Relaxed surfaces of Ta3NbC4 (Cmmm)

Miller indices refer to the conventional cell with roughly a = 6.4 Å, b = 9.0 Å, c = 3.2 Å. A slab's termination, or an adsorbate's site, needn't be the most stable one. Unless it was free, the lattice is the bulk crystal's, which may come from another functional.

A (201) slab (16 C, 4 Nb and 12 Ta atoms), relaxed in r2SCAN:
32
Lattice="6.3187 0 0 -0.0046 6.3187 0 0 0 21.6272" pbc="T T F"
C 1.586 1.587 7.426
C 4.73 1.587 7.423
C 1.584 4.731 7.423
C 4.727 4.731 7.403
Ta 3.159 3.161 7.596
Ta 6.315 3.16 7.608
Ta 3.156 6.317 7.608
Nb 6.311 6.315 7.608
C 3.15 0.009 9.646
C 0.007 3.15 9.646
C 3.148 3.151 9.625
C 0.009 0.009 9.658
Ta 1.575 1.576 9.776
Ta 4.742 1.576 9.775
Ta 1.572 4.743 9.775
Nb 4.741 4.745 9.773
Ta 0.005 0.005 11.851
Ta 3.156 0.005 11.852
Ta 0.003 3.156 11.852
Nb 3.152 3.154 11.855
C 1.57 1.571 11.97
C 4.748 1.571 11.981
C 1.568 4.749 11.981
C 4.745 4.748 12.002
Nb 1.583 1.584 14.019
Ta 4.738 1.582 14.019
Ta 1.579 4.739 14.019
Ta 4.734 4.738 14.031
C 3.166 3.168 14.224
C 6.31 3.168 14.204
C 3.164 6.312 14.204
C 6.307 6.312 14.201

A (201) slab with CO added as an adsorbate (17 C, 4 Nb, 1 O and 12 Ta atoms), relaxed in r2SCAN with the first 16 atoms held:
34
Lattice="6.3187 0 0 -0.0046 6.3187 0 0 0 21.6272" pbc="T T F"
C 1.586 1.587 6.176
C 4.73 1.587 6.173
C 1.584 4.731 6.173
C 4.727 4.731 6.153
Ta 3.159 3.161 6.346
Ta 6.315 3.16 6.358
Ta 3.156 6.317 6.358
Nb 6.311 6.315 6.358
C 0.009 0.009 8.408
C 3.15 0.009 8.396
C 0.007 3.15 8.396
C 3.148 3.151 8.375
Ta 1.575 1.576 8.526
Ta 4.742 1.576 8.525
Ta 1.572 4.743 8.525
Nb 4.741 4.745 8.523
Ta 6.28 0.045 10.622
Ta 3.198 0.051 10.622
Nb 3.205 3.105 10.624
Ta 6.272 3.117 10.622
C 1.568 1.573 10.723
C 4.75 1.569 10.685
C 1.57 4.746 10.72
C 4.743 4.75 10.756
Nb 1.579 1.582 12.768
Ta 1.579 4.738 12.751
Ta 4.736 4.742 12.78
Ta 4.735 1.586 12.872
C 0.001 3.179 12.947
C 0 6.3 12.945
C 3.153 6.302 12.948
C 3.156 3.179 12.968
C 4.749 1.572 15.066
O 4.759 1.56 16.203

A (201) slab with CO added as an adsorbate (17 C, 4 Nb, 1 O and 12 Ta atoms), relaxed in r2SCAN with the first 16 atoms held:
34
Lattice="6.3187 0 0 -0.0046 6.3187 0 0 0 21.6272" pbc="T T F"
C 1.586 1.587 6.176
C 4.73 1.587 6.173
C 1.584 4.731 6.173
C 4.727 4.731 6.153
Ta 3.159 3.161 6.346
Ta 6.315 3.16 6.358
Ta 3.156 6.317 6.358
Nb 6.311 6.315 6.358
C 0.009 0.009 8.408
C 3.15 0.009 8.396
C 0.007 3.15 8.396
C 3.148 3.151 8.375
Ta 1.575 1.576 8.526
Ta 4.742 1.576 8.525
Ta 1.572 4.743 8.525
Nb 4.741 4.745 8.523
Ta 0.043 0.043 10.623
Ta 3.119 0.049 10.624
Ta 0.047 3.119 10.623
Nb 3.105 3.107 10.627
C 1.568 1.569 10.678
C 4.75 1.574 10.736
C 4.743 4.746 10.741
C 1.57 4.751 10.736
Ta 4.742 1.581 12.772
Ta 1.577 4.742 12.772
Ta 4.735 4.738 12.763
Nb 1.586 1.587 12.876
C 6.301 3.179 12.949
C 3.174 6.303 12.949
C 6.297 6.302 12.948
C 3.177 3.179 12.97
C 1.59 1.581 15.097
O 1.598 1.578 16.233
